Relaxed surfaces of Fe7InN2 (Fm-3m)

Miller indices refer to the conventional cell with roughly a = 7.7 Å. A slab's termination, or an adsorbate's site, needn't be the most stable one. Unless it was free, the lattice is the bulk crystal's, which may come from another functional.

A (100) slab (21 Fe, 3 In and 6 N atoms, net moment 56.8 μB), relaxed in r2SCAN with the first 10 atoms held:
30
Lattice="5.4422 0 0 0 5.4422 0 0 0 23.9605" pbc="T T F"
N 2.721 0 11.018
Fe 1.361 1.361 11.018
Fe 4.082 1.361 11.018
N 0 2.721 11.018
Fe 1.361 4.082 11.018
Fe 4.082 4.082 11.018
In 0 0 12.942
Fe 2.721 0 12.942
Fe 0 2.721 12.942
Fe 2.721 2.721 12.942
N 2.721 0 7.048
N 0 2.721 7.048
Fe 1.311 1.311 7.3
Fe 4.131 1.311 7.3
Fe 1.311 4.131 7.3
Fe 4.131 4.131 7.3
Fe 0 0 9.084
Fe 2.721 0 9.062
Fe 0 2.721 9.062
In 2.721 2.721 9.1
N 2.721 0 14.847
N 0 2.721 14.847
Fe 1.384 1.384 14.887
Fe 4.058 1.384 14.887
Fe 1.384 4.058 14.887
Fe 4.058 4.058 14.887
Fe 0 0 16.483
Fe 2.721 0 16.85
Fe 0 2.721 16.85
In 2.721 2.721 17.349

A (111) slab (21 Fe, 3 In and 6 N atoms, net moment 56.2 μB), relaxed in r2SCAN with the first 10 atoms held:
30
Lattice="5.4422 0 0 -2.7211 4.7131 0 0 0 26.5597" pbc="T T F"
N 0 0 11.614
Fe 1.361 0.786 12.724
Fe 4.082 0.786 12.724
Fe 0 3.142 12.724
Fe 2.721 3.142 12.724
N 2.721 1.571 13.835
In 0 0 14.946
Fe 2.721 0 14.946
Fe -1.361 2.357 14.946
Fe 1.361 2.357 14.946
N 2.721 1.571 7.255
Fe -1.358 2.358 8.194
Fe 1.358 2.358 8.194
Fe 0 4.71 8.194
Fe 0 0 8.512
N 0 3.142 9.334
Fe 0 1.581 10.503
In 2.721 1.571 10.466
Fe -1.352 3.923 10.503
Fe 1.352 3.923 10.503
N 0 3.142 16.078
Fe 2.721 1.571 17.112
Fe 0 1.56 17.169
Fe -1.37 3.933 17.169
Fe 1.37 3.933 17.169
N 0 0 18.34
Fe 1.492 0.861 19.218
Fe 3.95 0.861 19.218
Fe 2.721 2.991 19.218
In 0 3.142 19.922

A (110) slab (28 Fe, 4 In and 8 N atoms, net moment 75.5 μB), relaxed in r2SCAN:
40
Lattice="5.4422 0 0 0 7.6964 0 0 0 25.2243" pbc="T T F"
Fe 1.205 1.763 7.48
Fe 4.237 1.763 7.48
In 0 4.086 8.082
N 2.721 5.789 8.469
Fe 2.721 7.647 8.517
N 2.721 1.974 8.573
Fe 2.721 3.939 8.608
Fe 0 0.064 8.823
Fe 1.343 5.756 9.775
Fe 4.099 5.756 9.775
Fe 1.381 1.962 9.987
Fe 4.061 1.962 9.987
Fe 0 3.845 11.23
Fe 2.721 3.866 11.212
N 0 5.747 11.185
In 2.721 7.654 11.231
N 0 1.936 11.321
Fe 0 7.681 11.318
Fe 1.36 5.736 12.562
Fe 4.082 5.736 12.562
Fe 1.361 1.888 12.662
Fe 4.081 1.888 12.662
Fe 2.721 3.833 13.906
N 2.721 5.785 13.903
Fe 0 0.018 14.012
N 2.721 1.899 14.04
In 0 3.806 13.993
Fe 2.721 7.693 13.994
Fe 1.34 5.81 15.237
Fe 4.103 5.81 15.237
Fe 1.378 1.908 15.45
Fe 4.064 1.908 15.45
Fe 2.721 3.912 16.401
Fe 0 0.091 16.616
Fe 0 3.799 16.708
N 0 5.822 16.652
N 0 1.941 16.755
In 2.721 0.237 17.142
Fe 1.516 5.612 17.745
Fe 3.926 5.612 17.745

A (311) slab (35 Fe, 5 In and 10 N atoms, net moment 94.3 μB), relaxed in r2SCAN with the first 20 atoms held:
50
Lattice="5.4422 0 0 -2.7211 9.0248 0 0 0 25.3626" pbc="T T F"
Fe 1.361 2.872 10.651
Fe 4.082 2.872 10.651
Fe 0 7.384 10.651
In 2.721 7.384 10.651
N 2.721 4.102 11.231
Fe 0 0.82 11.811
Fe 2.721 0.82 11.811
Fe -1.361 5.333 11.811
Fe 1.361 5.333 11.811
N 0 6.564 12.391
In 0 3.282 12.971
Fe 2.721 3.282 12.971
Fe -1.361 7.794 12.971
Fe 1.361 7.794 12.971
N 0 0 13.552
Fe 1.361 1.231 14.132
Fe 4.082 1.231 14.132
Fe 0 5.743 14.132
Fe 2.721 5.743 14.132
N 2.721 2.461 14.712
Fe 0 8.565 7.035
Fe 0 0.078 7.492
In 2.721 2.177 7.535
Fe -1.3 4.459 7.587
Fe 1.3 4.459 7.587
N 2.721 5.763 7.629
Fe -1.385 6.961 8.276
Fe 1.385 6.961 8.276
Fe 0 2.553 8.379
N 0 8.151 8.936
Fe 1.382 0.44 9.452
Fe 4.06 0.44 9.452
Fe 2.721 4.962 9.504
Fe 0 4.946 9.602
N 0 1.641 10.091
Fe 1.359 3.71 15.321
Fe 4.083 3.71 15.321
Fe 2.721 8.135 15.273
In 0 8.187 15.304
N 0 4.982 15.901
Fe 0 1.596 16.239
Fe -1.464 6.107 16.446
Fe 1.464 6.107 16.446
Fe 2.721 1.797 16.563
N 2.721 7.383 17.115
Fe 0 3.731 17.444
Fe -1.449 8.772 17.443
Fe 1.449 8.772 17.443
N 2.721 0.683 18.02
In 2.721 4.119 18.044
